Relaxed structures from a DFT study of an adatom of Mo on free-standing monolayer h-BN

They can include metastable forms and reference structures, such as a clean host or a free molecule. Learned potentials proposed many of the starting structures, and made any amorphous part.

A slab (B81MoN81, charge +1, net moment 5 μB), relaxed in HSE06:
163
Lattice="22.4557 0 0 -11.2278 19.4472 0 0 0 16" pbc="T T F"
B 4.998 0.003 6.741
B 7.488 0.002 6.688
B 9.98 0.001 6.67
B 12.472 0.002 6.689
B 14.963 0.003 6.743
N 4.992 1.442 6.733
N 7.486 1.441 6.682
N 9.98 1.441 6.665
N 12.475 1.441 6.684
N 14.969 1.442 6.736
B 6.243 2.163 6.698
B 8.734 2.162 6.666
B 11.226 2.162 6.667
B 13.718 2.163 6.7
N 3.744 3.602 6.732
N 6.239 3.602 6.685
N 8.733 3.602 6.659
N 11.228 3.602 6.66
N 13.722 3.602 6.688
N 16.216 3.602 6.735
B 2.502 4.327 6.74
B 4.995 4.324 6.697
B 7.488 4.323 6.665
B 9.98 4.322 6.654
B 12.473 4.323 6.667
B 14.966 4.324 6.7
B 17.459 4.327 6.743
N -2.495 5.761 6.736
N 0.001 5.76 6.735
N 2.496 5.762 6.711
N 4.991 5.762 6.681
N 7.486 5.762 6.658
N 9.98 5.762 6.651
N 12.475 5.762 6.66
N 14.97 5.762 6.684
N 17.465 5.762 6.714
B -3.745 6.485 6.711
B -1.247 6.485 6.72
B 1.25 6.485 6.709
B 3.746 6.484 6.687
B 6.24 6.483 6.666
B 8.734 6.482 6.653
B 11.227 6.482 6.654
B 13.721 6.483 6.668
B 16.215 6.484 6.69
N -3.743 7.922 6.687
N -1.247 7.921 6.691
N 1.248 7.922 6.686
N 3.743 7.923 6.674
N 6.238 7.923 6.664
N 8.733 7.922 6.659
N 11.228 7.922 6.66
N 13.723 7.923 6.666
N 16.217 7.923 6.677
B -4.991 8.643 6.676
B -2.495 8.644 6.681
B 0.001 8.644 6.68
B 2.496 8.643 6.674
B 4.991 8.642 6.669
B 7.486 8.641 6.666
B 9.98 8.64 6.666
B 12.475 8.641 6.667
B 14.969 8.642 6.671
N -4.991 10.083 6.67
N -2.495 10.083 6.667
N 0 10.083 6.667
N 2.496 10.083 6.669
N 4.991 10.083 6.675
N 7.486 10.083 6.682
N 9.98 10.082 6.687
N 12.475 10.083 6.684
N 14.97 10.083 6.677
B -6.238 10.803 6.676
B -3.743 10.804 6.667
B -1.247 10.804 6.663
B 1.248 10.804 6.666
B 3.743 10.803 6.675
B 6.238 10.8 6.688
B 8.733 10.798 6.699
B 11.228 10.798 6.699
B 13.723 10.8 6.689
N -6.239 12.245 6.687
N -3.743 12.245 6.667
N -1.247 12.244 6.66
N 1.248 12.245 6.667
N 3.744 12.245 6.686
N 6.238 12.244 6.713
N 8.733 12.243 6.734
N 11.228 12.243 6.735
N 13.722 12.244 6.713
B -7.484 12.962 6.711
B -4.99 12.964 6.681
B -2.495 12.965 6.663
B 0 12.965 6.663
B 2.495 12.964 6.68
B 4.989 12.962 6.71
B 7.484 12.957 6.742
B 12.477 12.957 6.742
N -7.487 14.406 6.736
N -4.991 14.406 6.692
N -2.495 14.406 6.667
N 0.001 14.406 6.667
N 2.497 14.406 6.692
N 4.992 14.406 6.736
B -6.236 15.124 6.721
B -3.742 15.126 6.681
B -1.247 15.126 6.667
B 1.247 15.126 6.681
B 3.741 15.124 6.721
N -6.239 16.567 6.736
N -3.743 16.567 6.687
N -1.247 16.567 6.67
N 1.248 16.567 6.687
N 3.744 16.567 6.737
B -4.987 17.287 6.71
B -2.494 17.287 6.676
B -0.001 17.287 6.676
B 2.492 17.287 6.711
N -4.99 18.728 6.712
N -2.495 18.728 6.676
N 0 18.728 6.676
N 2.495 18.728 6.714
B 2.511 0.006 6.827
B 17.45 0.006 6.829
N 2.498 1.442 6.812
N 17.463 1.442 6.814
B 1.261 2.171 6.827
B 3.752 2.166 6.757
B 16.209 2.166 6.759
B 18.7 2.171 6.829
N -1.247 3.6 6.812
N 1.25 3.602 6.783
N 18.711 3.602 6.785
B -2.498 4.327 6.777
B 0.004 4.327 6.776
B 9.98 12.954 6.758
N 7.486 14.403 6.785
N 9.98 14.402 6.813
N 12.475 14.403 6.785
B -8.729 15.12 6.777
B 6.235 15.12 6.777
B 8.73 15.109 6.828
B 11.231 15.109 6.828
N -8.734 16.567 6.812
N 6.239 16.567 6.813
B -7.478 17.286 6.776
B 4.984 17.286 6.778
N -7.484 18.728 6.784
N 4.989 18.728 6.786
N 0.003 1.443 6.899
N 19.958 1.443 6.9
B -1.247 2.174 6.869
N 8.732 16.563 6.9
N 11.229 16.563 6.899
B -9.969 17.28 6.869
B 7.474 17.28 6.87
N -9.977 18.728 6.899
N 7.482 18.728 6.901
B 0.032 0.019 6.954
B 19.928 0.019 6.955
B 9.98 17.249 6.954
N 9.98 18.727 7.131
Mo 9.978 18.729 9.349

A slab (B81MoN81, net moment 6 μB), relaxed in HSE06:
163
Lattice="22.4557 0 0 -11.2278 19.4472 0 0 0 16" pbc="T T F"
N 7.481 1.439 6.04
N 9.976 1.439 6.029
N 12.471 1.439 6.024
N 14.966 1.439 6.026
N 17.461 1.439 6.036
N 19.956 1.439 6.049
B 6.233 2.159 6.045
B 8.728 2.159 6.032
B 11.223 2.159 6.024
B 13.718 2.159 6.023
B 16.213 2.159 6.029
B 18.708 2.159 6.041
N 6.233 3.599 6.041
N 8.728 3.599 6.028
N 11.223 3.599 6.02
N 13.718 3.599 6.019
N 16.213 3.599 6.026
N 18.709 3.599 6.039
B 4.986 4.32 6.044
B 7.481 4.32 6.032
B 9.976 4.32 6.022
B 12.471 4.32 6.018
B 14.966 4.32 6.021
B 17.461 4.32 6.031
B 19.956 4.32 6.043
N -2.5 5.76 6.038
N -0.005 5.76 6.045
N 2.491 5.76 6.045
N 4.986 5.76 6.038
N 7.481 5.76 6.028
N 9.976 5.76 6.019
N 12.471 5.76 6.015
N 14.966 5.76 6.019
N 17.461 5.76 6.028
B -1.252 6.48 6.04
B 1.243 6.48 6.043
B 3.738 6.48 6.039
B 6.233 6.48 6.031
B 8.728 6.48 6.022
B 11.223 6.48 6.016
B 13.718 6.48 6.016
B 16.213 6.48 6.022
B 18.709 6.48 6.032
N -3.747 7.921 6.029
N -1.252 7.921 6.036
N 1.243 7.921 6.038
N 3.738 7.921 6.034
N 6.233 7.921 6.027
N 8.728 7.921 6.02
N 11.223 7.921 6.015
N 13.718 7.921 6.016
N 16.213 7.921 6.022
B -2.5 8.641 6.032
B -0.005 8.641 6.036
B 2.491 8.641 6.035
B 4.986 8.641 6.03
B 7.481 8.641 6.023
B 9.976 8.641 6.018
B 12.471 8.641 6.016
B 14.966 8.641 6.02
B 17.461 8.641 6.026
N -4.995 10.082 6.027
N -2.5 10.082 6.031
N -0.005 10.082 6.033
N 2.491 10.082 6.031
N 4.986 10.082 6.027
N 7.481 10.082 6.023
N 9.976 10.082 6.02
N 12.471 10.082 6.02
N 14.966 10.082 6.022
B -3.747 10.802 6.03
B -1.252 10.802 6.032
B 1.243 10.802 6.031
B 3.738 10.802 6.029
B 6.233 10.802 6.025
B 8.728 10.802 6.023
B 11.223 10.802 6.022
B 13.718 10.802 6.024
B 16.213 10.802 6.027
N -6.242 12.242 6.032
N -3.747 12.242 6.032
N -1.252 12.242 6.032
N 1.243 12.242 6.03
N 3.738 12.243 6.028
N 6.233 12.243 6.027
N 8.728 12.242 6.027
N 11.223 12.242 6.028
N 13.718 12.242 6.03
B -4.995 12.963 6.035
B -2.5 12.963 6.033
B -0.005 12.963 6.031
B 2.491 12.963 6.029
B 4.986 12.963 6.028
B 7.481 12.963 6.029
B 9.976 12.963 6.031
B 12.471 12.963 6.033
B 14.966 12.963 6.035
N -7.49 14.403 6.042
N -4.995 14.403 6.039
N -2.5 14.403 6.035
N -0.005 14.403 6.031
N 2.491 14.403 6.029
N 4.986 14.403 6.029
N 7.481 14.403 6.033
N 9.976 14.403 6.037
N 12.471 14.403 6.041
B -6.242 15.123 6.044
B -3.747 15.124 6.039
B -1.252 15.124 6.033
B 1.243 15.124 6.03
B 3.738 15.124 6.029
B 6.233 15.124 6.032
B 8.728 15.124 6.038
B 11.223 15.123 6.043
B 13.718 15.123 6.046
N -6.242 16.564 6.049
N -3.747 16.564 6.042
N -1.252 16.564 6.034
N 1.243 16.564 6.029
N 3.738 16.564 6.03
N 6.233 16.564 6.035
N 8.728 16.564 6.043
N 11.223 16.564 6.05
B -4.995 17.284 6.047
B -2.5 17.284 6.038
B -0.005 17.284 6.031
B 2.491 17.284 6.029
B 4.986 17.284 6.032
B 7.481 17.284 6.041
B 9.976 17.284 6.049
N -4.995 18.725 6.048
N -2.5 18.725 6.037
N -0.005 18.725 6.029
N 2.491 18.725 6.027
N 4.986 18.725 6.033
N 7.481 18.725 6.043
B -3.747 19.445 6.042
B -1.252 19.445 6.032
B 1.243 19.445 6.026
B 3.738 19.445 6.028
B 6.233 19.445 6.037
B 8.728 19.445 6.049
B 2.491 -0.002 6.06
B 4.986 -0.002 6.053
B 22.451 -0.002 6.057
N -0.005 1.439 6.058
N 2.491 1.439 6.059
N 4.986 1.439 6.052
B 1.243 2.159 6.058
B 3.738 2.159 6.055
B 21.203 2.159 6.053
N -1.252 3.599 6.05
N 1.243 3.599 6.055
N 3.738 3.599 6.051
B -0.005 4.32 6.051
B 2.491 4.32 6.051
N -8.737 16.564 6.052
B -7.49 17.284 6.054
B 12.471 17.284 6.054
N -9.985 18.725 6.058
N -7.49 18.725 6.057
N 9.976 18.725 6.053
Mo -9.242 19.161 9.985

A slab (B81MoN81, charge +2, net moment 4 μB), relaxed in HSE06:
163
Lattice="22.4557 0 0 -11.2278 19.4472 0 0 0 16" pbc="T T F"
B 4.995 0.003 0.048
B 7.488 0.001 0.016
B 9.981 -0.001 0.01
B 12.473 0.001 0.016
B 14.966 0.003 0.048
N 4.992 1.441 0.041
N 7.486 1.441 0.014
N 9.981 1.441 0.01
N 12.475 1.441 0.015
N 14.969 1.441 0.042
B 6.242 2.161 0.021
B 8.733 2.162 0.01
B 11.228 2.162 0.01
B 13.72 2.161 0.022
N 3.744 3.602 0.041
N 6.239 3.602 0.017
N 8.733 3.601 0.011
N 11.228 3.601 0.012
N 13.722 3.602 0.018
N 16.217 3.602 0.042
B 2.5 4.324 0.047
B 4.993 4.324 0.021
B 7.488 4.323 0.012
B 9.981 4.32 0.011
B 12.473 4.323 0.012
B 14.968 4.324 0.022
B 17.461 4.324 0.047
N -2.495 5.76 0.044
N 0.001 5.76 0.043
N 2.496 5.762 0.026
N 4.991 5.762 0.013
N 7.486 5.762 0.011
N 9.981 5.762 0.012
N 12.475 5.762 0.012
N 14.97 5.762 0.015
N 17.465 5.762 0.027
B -3.743 6.484 0.028
B -1.247 6.482 0.035
B 1.249 6.484 0.027
B 3.745 6.484 0.014
B 6.239 6.481 0.01
B 8.732 6.483 0.011
B 11.229 6.483 0.012
B 13.722 6.481 0.011
B 16.216 6.484 0.016
N -3.742 7.922 0.018
N -1.247 7.922 0.022
N 1.248 7.922 0.017
N 3.743 7.923 0.01
N 6.238 7.923 0.009
N 8.733 7.922 0.012
N 11.228 7.922 0.013
N 13.723 7.923 0.011
N 16.218 7.923 0.012
B -4.99 8.642 0.013
B -2.496 8.644 0.019
B 0.002 8.644 0.018
B 2.496 8.642 0.012
B 4.989 8.644 0.009
B 7.487 8.643 0.011
B 9.981 8.64 0.013
B 12.474 8.643 0.012
B 14.972 8.644 0.01
N -4.99 10.084 0.015
N -2.495 10.083 0.019
N 0 10.083 0.018
N 2.495 10.084 0.013
N 4.99 10.083 0.011
N 7.486 10.083 0.015
N 9.981 10.082 0.019
N 12.475 10.083 0.016
N 14.971 10.083 0.013
B -6.239 10.804 0.015
B -3.741 10.805 0.017
B -1.247 10.802 0.019
B 1.247 10.805 0.016
B 3.744 10.804 0.013
B 6.238 10.801 0.016
B 8.732 10.8 0.023
B 11.229 10.8 0.023
B 13.723 10.801 0.017
N -6.238 12.245 0.02
N -3.743 12.245 0.02
N -1.247 12.244 0.02
N 1.248 12.245 0.019
N 3.744 12.245 0.019
N 6.238 12.243 0.028
N 8.733 12.243 0.043
N 11.228 12.243 0.043
N 13.723 12.243 0.029
B -7.484 12.963 0.03
B -4.99 12.963 0.021
B -2.496 12.966 0.02
B 0.002 12.966 0.019
B 2.495 12.963 0.02
B 4.989 12.963 0.029
B 7.486 12.959 0.048
B 12.476 12.959 0.049
N -7.486 14.406 0.046
N -4.991 14.406 0.025
N -2.495 14.405 0.02
N 0.001 14.406 0.02
N 2.496 14.406 0.024
N 4.992 14.406 0.045
B -6.238 15.126 0.037
B -3.741 15.126 0.021
B -1.247 15.124 0.018
B 1.247 15.126 0.02
B 3.743 15.126 0.036
N -6.239 16.567 0.046
N -3.743 16.567 0.02
N -1.247 16.566 0.015
N 1.248 16.567 0.02
N 3.744 16.567 0.045
B -4.988 17.286 0.029
B -2.496 17.287 0.014
B 0.001 17.287 0.014
B 2.493 17.286 0.029
N -4.989 18.727 0.028
N -2.495 18.727 0.012
N 0 18.727 0.012
N 2.495 18.727 0.028
B 2.51 0.005 0.132
B 17.451 0.005 0.132
N 2.497 1.442 0.113
N 17.464 1.442 0.113
B 1.259 2.171 0.131
B 3.751 2.165 0.06
B 16.21 2.165 0.061
B 18.702 2.171 0.132
N -1.247 3.6 0.113
N 1.249 3.601 0.084
N 18.712 3.601 0.085
B -2.498 4.326 0.078
B 0.004 4.326 0.077
B 9.981 12.956 0.062
N 7.486 14.404 0.086
N 9.981 14.403 0.114
N 12.475 14.404 0.086
B -8.73 15.12 0.08
B 6.236 15.12 0.079
B 8.73 15.111 0.133
B 11.231 15.111 0.133
N -8.734 16.567 0.114
N 6.239 16.567 0.114
B -7.479 17.287 0.079
B 4.985 17.287 0.079
N -7.484 18.728 0.085
N 4.989 18.728 0.085
N 0.002 1.443 0.214
N 19.959 1.443 0.215
B -1.247 2.172 0.179
N 8.732 16.563 0.216
N 11.229 16.563 0.216
B -9.97 17.281 0.18
B 7.475 17.281 0.18
N -9.977 18.728 0.215
N 7.482 18.728 0.216
B 0.032 0.018 0.276
B 19.93 0.018 0.276
B 9.981 17.25 0.277
N 9.981 18.727 0.462
Mo 9.98 18.728 2.688

A slab (B81MoN81, charge -1, net moment 5 μB), relaxed in r2SCAN+rVV10:
163
Lattice="22.4948 0 0 -11.2474 19.4811 0 0 0 16" pbc="T T F"
B 0.003 0.001 6.307
B 2.499 0.001 6.302
B 4.994 0 6.317
B 20 0 6.345
N 0 1.444 6.302
N 2.499 1.445 6.272
N 4.998 1.444 6.314
N 19.996 1.443 6.344
B -1.245 2.163 6.334
B 1.251 2.162 6.306
B 3.746 2.163 6.31
B 6.244 2.163 6.342
N -1.249 3.608 6.343
N 1.25 3.609 6.322
N 3.749 3.609 6.325
N 6.248 3.608 6.348
B 0.002 4.326 6.344
B 2.499 4.326 6.337
B 4.995 4.327 6.347
N 12.497 14.432 6.349
B -8.748 15.158 6.343
B 11.248 15.157 6.349
N -8.748 16.596 6.315
N -6.249 16.596 6.335
N 11.247 16.596 6.327
B -9.997 17.321 6.311
B -7.5 17.321 6.318
B -5.002 17.319 6.346
B 10.001 17.32 6.339
N -9.999 18.759 6.273
N -7.498 18.76 6.286
N -4.999 18.76 6.334
N 9.997 18.76 6.324
B 7.494 0 6.352
B 9.995 0 6.369
B 12.496 0 6.376
B 14.997 0 6.375
B 17.499 0 6.367
N 7.498 1.443 6.351
N 9.997 1.443 6.368
N 12.497 1.443 6.374
N 14.996 1.443 6.374
N 17.496 1.443 6.366
B 8.744 2.164 6.363
B 11.245 2.164 6.373
B 13.747 2.164 6.375
B 16.248 2.164 6.372
B 18.749 2.163 6.36
N 8.747 3.608 6.364
N 11.247 3.608 6.372
N 13.747 3.608 6.374
N 16.246 3.608 6.371
N 18.746 3.608 6.362
B -2.496 4.327 6.359
B 7.495 4.328 6.362
B 9.995 4.329 6.371
B 12.496 4.329 6.375
B 14.997 4.329 6.375
B 17.498 4.328 6.37
N -2.499 5.773 6.365
N 0 5.773 6.356
N 2.499 5.773 6.352
N 4.998 5.773 6.358
N 7.497 5.773 6.366
N 9.997 5.773 6.372
N 12.497 5.773 6.374
N 14.997 5.773 6.374
N 17.496 5.773 6.371
B -3.747 6.493 6.371
B -1.248 6.492 6.366
B 1.25 6.492 6.361
B 3.748 6.492 6.361
B 6.246 6.493 6.367
B 8.746 6.493 6.372
B 11.246 6.494 6.375
B 13.747 6.494 6.376
B 16.247 6.494 6.375
N -3.749 7.938 6.373
N -1.249 7.938 6.371
N 1.25 7.938 6.368
N 3.749 7.938 6.368
N 6.248 7.938 6.371
N 8.747 7.938 6.373
N 11.247 7.938 6.374
N 13.747 7.938 6.375
N 16.246 7.938 6.375
B -4.998 8.659 6.375
B -2.498 8.658 6.375
B 0.001 8.658 6.373
B 2.499 8.658 6.372
B 4.998 8.658 6.373
B 7.497 8.659 6.374
B 9.997 8.66 6.375
B 12.497 8.66 6.375
B 14.997 8.66 6.375
N -4.999 10.102 6.375
N -2.499 10.102 6.375
N 0 10.102 6.375
N 2.499 10.102 6.375
N 4.998 10.102 6.375
N 7.498 10.102 6.375
N 9.997 10.102 6.374
N 12.497 10.103 6.373
N 14.997 10.102 6.373
B -6.249 10.826 6.373
B -3.749 10.825 6.376
B -1.25 10.824 6.377
B 1.25 10.823 6.377
B 3.749 10.823 6.377
B 6.248 10.824 6.376
B 8.747 10.825 6.375
B 11.247 10.826 6.373
B 13.747 10.826 6.372
N -6.249 12.267 6.369
N -3.749 12.267 6.373
N -1.25 12.267 6.376
N 1.25 12.267 6.377
N 3.749 12.267 6.377
N 6.248 12.267 6.376
N 8.747 12.267 6.372
N 11.247 12.267 6.367
N 13.747 12.267 6.366
B -7.499 12.992 6.364
B -5 12.991 6.37
B -2.5 12.989 6.375
B 0 12.988 6.378
B 2.499 12.988 6.378
B 4.999 12.989 6.377
B 7.499 12.99 6.374
B 9.998 12.991 6.368
B 12.497 12.992 6.363
N -7.498 14.432 6.352
N -4.999 14.431 6.363
N -2.499 14.431 6.372
N 0 14.431 6.377
N 2.499 14.431 6.378
N 4.998 14.431 6.376
N 7.498 14.431 6.37
N 9.997 14.431 6.36
B -6.25 15.157 6.353
B -3.751 15.155 6.366
B -1.251 15.153 6.375
B 1.249 15.153 6.378
B 3.749 15.153 6.377
B 6.25 15.154 6.373
B 8.749 15.155 6.363
N -3.749 16.596 6.359
N -1.25 16.595 6.372
N 1.25 16.595 6.376
N 3.749 16.595 6.376
N 6.248 16.596 6.37
N 8.748 16.596 6.354
B -2.502 17.318 6.366
B -0.001 17.317 6.375
B 2.499 17.317 6.377
B 5 17.317 6.374
B 7.501 17.318 6.362
N -2.5 18.76 6.362
N 0 18.76 6.373
N 2.499 18.76 6.376
N 4.999 18.76 6.372
N 7.498 18.76 6.358
Mo 2.217 0.161 9.728

A slab (B81MoN81, charge -1, net moment 5 μB), relaxed in r2SCAN+rVV10:
163
Lattice="22.4948 0 0 -11.2474 19.4811 0 0 0 16" pbc="T T F"
B 2.495 -0.002 6.339
B 17.501 -0.002 6.342
B 19.998 -0.002 6.306
B 22.493 -0.002 6.307
N 0 1.443 6.309
N 2.499 1.443 6.344
N 17.496 1.442 6.346
N 19.995 1.443 6.312
B -1.249 2.16 6.328
B 1.246 2.161 6.341
B 18.749 2.161 6.342
N -1.25 3.607 6.346
N 9.998 14.431 6.345
B 8.749 15.156 6.342
B 11.246 15.157 6.339
N -8.748 16.595 6.343
N 6.249 16.595 6.348
N 8.748 16.594 6.31
N 11.248 16.594 6.306
B 7.502 17.318 6.329
B 9.998 17.318 6.307
B 12.494 17.318 6.324
N -9.997 18.759 6.305
N 7.498 18.759 6.312
N 9.997 18.759 6.262
B 4.995 -0.002 6.368
B 7.496 -0.001 6.38
B 9.997 -0.001 6.383
B 12.499 -0.001 6.38
B 15 -0.002 6.368
N 4.998 1.442 6.369
N 7.498 1.442 6.379
N 9.998 1.442 6.381
N 12.497 1.442 6.378
N 14.997 1.442 6.368
B 3.745 2.162 6.364
B 6.245 2.163 6.377
B 8.747 2.163 6.382
B 11.248 2.163 6.381
B 13.749 2.163 6.376
B 16.25 2.162 6.363
N 1.249 3.607 6.355
N 3.748 3.607 6.37
N 6.248 3.607 6.378
N 8.748 3.607 6.381
N 11.247 3.607 6.38
N 13.747 3.607 6.377
N 16.247 3.607 6.368
N 18.746 3.607 6.355
B -2.498 4.325 6.36
B -0.001 4.325 6.36
B 2.496 4.326 6.369
B 4.996 4.327 6.378
B 7.497 4.328 6.382
B 9.997 4.328 6.382
B 12.498 4.328 6.38
B 14.999 4.327 6.376
B 17.499 4.326 6.368
N -2.499 5.772 6.37
N 0 5.772 6.371
N 2.499 5.772 6.376
N 4.998 5.772 6.38
N 7.498 5.772 6.382
N 9.998 5.772 6.381
N 12.497 5.772 6.38
N 14.997 5.772 6.378
N 17.496 5.772 6.374
B -3.748 6.492 6.376
B -1.25 6.491 6.375
B 1.248 6.492 6.377
B 3.747 6.492 6.381
B 6.247 6.493 6.383
B 8.747 6.494 6.382
B 11.248 6.494 6.382
B 13.748 6.493 6.381
B 16.248 6.492 6.379
N -3.749 7.937 6.38
N -1.25 7.937 6.38
N 1.249 7.937 6.381
N 3.749 7.937 6.383
N 6.248 7.937 6.383
N 8.748 7.937 6.382
N 11.247 7.937 6.381
N 13.747 7.937 6.381
N 16.247 7.937 6.38
B -4.998 8.658 6.382
B -2.499 8.657 6.382
B 0 8.657 6.383
B 2.499 8.658 6.384
B 4.998 8.658 6.384
B 7.498 8.659 6.383
B 9.998 8.66 6.381
B 12.497 8.659 6.381
B 14.997 8.659 6.382
N -4.999 10.101 6.382
N -2.499 10.101 6.383
N 0 10.101 6.384
N 2.499 10.101 6.384
N 4.998 10.101 6.383
N 7.498 10.102 6.38
N 9.998 10.102 6.378
N 12.497 10.102 6.379
N 14.997 10.101 6.381
B -6.249 10.824 6.382
B -3.749 10.823 6.384
B -1.25 10.822 6.385
B 1.25 10.823 6.385
B 3.749 10.823 6.384
B 6.249 10.825 6.381
B 8.748 10.826 6.378
B 11.247 10.826 6.377
B 13.747 10.825 6.38
N -6.248 12.266 6.38
N -3.749 12.266 6.383
N -1.25 12.266 6.384
N 1.249 12.266 6.384
N 3.749 12.266 6.382
N 6.248 12.266 6.376
N 8.748 12.266 6.37
N 11.247 12.266 6.369
N 13.747 12.266 6.375
B -7.499 12.989 6.376
B -5 12.988 6.382
B -2.5 12.987 6.385
B 0 12.987 6.385
B 2.5 12.988 6.383
B 5 12.989 6.378
B 7.499 12.991 6.37
B 9.998 12.992 6.365
B 12.496 12.991 6.368
N -7.498 14.43 6.37
N -4.999 14.43 6.38
N -2.499 14.43 6.384
N 0 14.43 6.384
N 2.499 14.43 6.381
N 4.999 14.43 6.372
N 7.498 14.43 6.356
N 12.497 14.431 6.353
B -8.75 15.155 6.358
B -6.251 15.153 6.375
B -3.75 15.152 6.383
B -1.25 15.152 6.385
B 1.251 15.152 6.383
B 3.751 15.153 6.376
B 6.251 15.154 6.361
N -6.249 16.594 6.37
N -3.749 16.594 6.381
N -1.25 16.594 6.383
N 1.25 16.594 6.381
N 3.749 16.594 6.371
B -7.502 17.317 6.358
B -5.001 17.316 6.377
B -2.5 17.316 6.383
B 0.001 17.316 6.383
B 2.502 17.316 6.377
B 5.002 17.317 6.361
N -7.499 18.759 6.353
N -4.999 18.759 6.375
N -2.5 18.759 6.382
N 0 18.759 6.381
N 2.5 18.759 6.375
N 4.999 18.759 6.355
Mo 10.196 18.665 9.738

A slab (B81MoN81, charge -1, net moment 5 μB), relaxed in r2SCAN+rVV10:
163
Lattice="22.4948 0 0 -11.2474 19.4811 0 0 0 16" pbc="T T F"
N -0.004 1.441 6.317
N 2.496 1.442 6.289
N 4.995 1.441 6.328
B -1.249 2.159 6.349
B 1.248 2.159 6.322
B 3.743 2.159 6.326
N 1.246 3.606 6.341
N 3.745 3.606 6.344
B -8.752 15.155 6.348
N -8.752 16.593 6.317
N -6.252 16.593 6.34
N 11.243 16.593 6.332
B -10 17.318 6.316
B -7.504 17.318 6.322
B 9.997 17.316 6.346
N -10.003 18.757 6.281
N -7.501 18.757 6.29
N -5.003 18.757 6.343
N 9.994 18.757 6.332
B -11.248 19.478 6.317
B -8.752 19.479 6.314
B -6.256 19.478 6.326
N 7.494 1.44 6.364
N 9.994 1.44 6.383
N 12.493 1.44 6.389
N 14.993 1.44 6.388
N 17.493 1.44 6.379
N 19.992 1.44 6.357
B 6.24 2.16 6.356
B 8.741 2.161 6.378
B 11.242 2.161 6.388
B 13.743 2.161 6.39
B 16.245 2.161 6.386
B 18.746 2.16 6.373
N -1.253 3.605 6.36
N 6.244 3.605 6.365
N 8.744 3.605 6.381
N 11.243 3.605 6.388
N 13.743 3.605 6.389
N 16.243 3.605 6.386
N 18.742 3.605 6.377
B -0.001 4.324 6.362
B 2.495 4.323 6.356
B 4.992 4.324 6.365
B 7.491 4.325 6.378
B 9.992 4.326 6.387
B 12.493 4.326 6.39
B 14.994 4.326 6.389
B 17.495 4.325 6.385
B 19.995 4.324 6.375
N -2.503 5.77 6.382
N -0.003 5.77 6.375
N 2.496 5.77 6.372
N 4.995 5.77 6.377
N 7.494 5.77 6.384
N 9.994 5.77 6.388
N 12.493 5.77 6.389
N 14.993 5.77 6.389
N 17.493 5.77 6.387
B -1.251 6.49 6.384
B 1.247 6.489 6.381
B 3.744 6.489 6.381
B 6.243 6.49 6.385
B 8.742 6.491 6.389
B 11.243 6.491 6.39
B 13.743 6.491 6.39
B 16.244 6.491 6.389
B 18.744 6.49 6.388
N -3.752 7.935 6.39
N -1.253 7.935 6.39
N 1.246 7.935 6.389
N 3.745 7.935 6.389
N 6.244 7.935 6.39
N 8.744 7.935 6.39
N 11.243 7.935 6.389
N 13.743 7.935 6.388
N 16.243 7.935 6.389
B -2.502 8.656 6.392
B -0.003 8.655 6.393
B 2.496 8.655 6.393
B 4.994 8.655 6.392
B 7.493 8.656 6.392
B 9.993 8.657 6.39
B 12.493 8.657 6.388
B 14.993 8.657 6.389
B 17.493 8.656 6.391
N -5.002 10.099 6.389
N -2.503 10.099 6.393
N -0.004 10.099 6.395
N 2.496 10.099 6.396
N 4.995 10.099 6.394
N 7.494 10.099 6.391
N 9.994 10.099 6.387
N 12.493 10.1 6.385
N 14.993 10.1 6.385
B -3.753 10.822 6.391
B -1.253 10.821 6.395
B 1.246 10.82 6.397
B 3.745 10.82 6.396
B 6.244 10.821 6.394
B 8.744 10.822 6.389
B 11.244 10.823 6.384
B 13.743 10.823 6.383
B 16.243 10.823 6.386
N -6.252 12.264 6.38
N -3.753 12.264 6.388
N -1.253 12.264 6.394
N 1.246 12.264 6.397
N 3.745 12.264 6.396
N 6.244 12.264 6.392
N 8.744 12.264 6.384
N 11.243 12.264 6.377
N 13.743 12.264 6.375
B -5.003 12.988 6.382
B -2.504 12.986 6.391
B -0.004 12.985 6.396
B 2.496 12.985 6.397
B 4.995 12.986 6.394
B 7.495 12.987 6.387
B 9.995 12.988 6.378
B 12.494 12.989 6.371
B 14.992 12.989 6.373
N -7.502 14.429 6.358
N -5.002 14.428 6.373
N -2.503 14.428 6.387
N -0.004 14.428 6.394
N 2.496 14.428 6.395
N 4.995 14.428 6.391
N 7.494 14.428 6.382
N 9.994 14.428 6.367
N 12.493 14.429 6.355
B 1.246 15.15 6.395
B 3.746 15.15 6.394
B -6.254 15.154 6.36
B -3.755 15.152 6.378
B -1.255 15.15 6.39
B 6.246 15.15 6.386
B 8.746 15.152 6.372
B 11.245 15.154 6.355
N -3.753 16.593 6.37
N -1.253 16.592 6.387
N 1.246 16.592 6.393
N 3.745 16.592 6.391
N 6.245 16.592 6.382
N 8.744 16.593 6.362
B -5.006 17.316 6.354
B -2.506 17.315 6.379
B -0.005 17.314 6.391
B 2.496 17.314 6.393
B 4.997 17.314 6.387
B 7.497 17.315 6.373
N -2.503 18.757 6.375
N -0.004 18.757 6.388
N 2.496 18.757 6.391
N 4.995 18.757 6.385
N 7.495 18.757 6.368
B -3.757 19.478 6.364
B -1.256 19.478 6.384
B 1.245 19.478 6.391
B 3.746 19.478 6.389
B 6.248 19.478 6.379
B 8.749 19.478 6.356
Mo -8.953 19.411 9.719
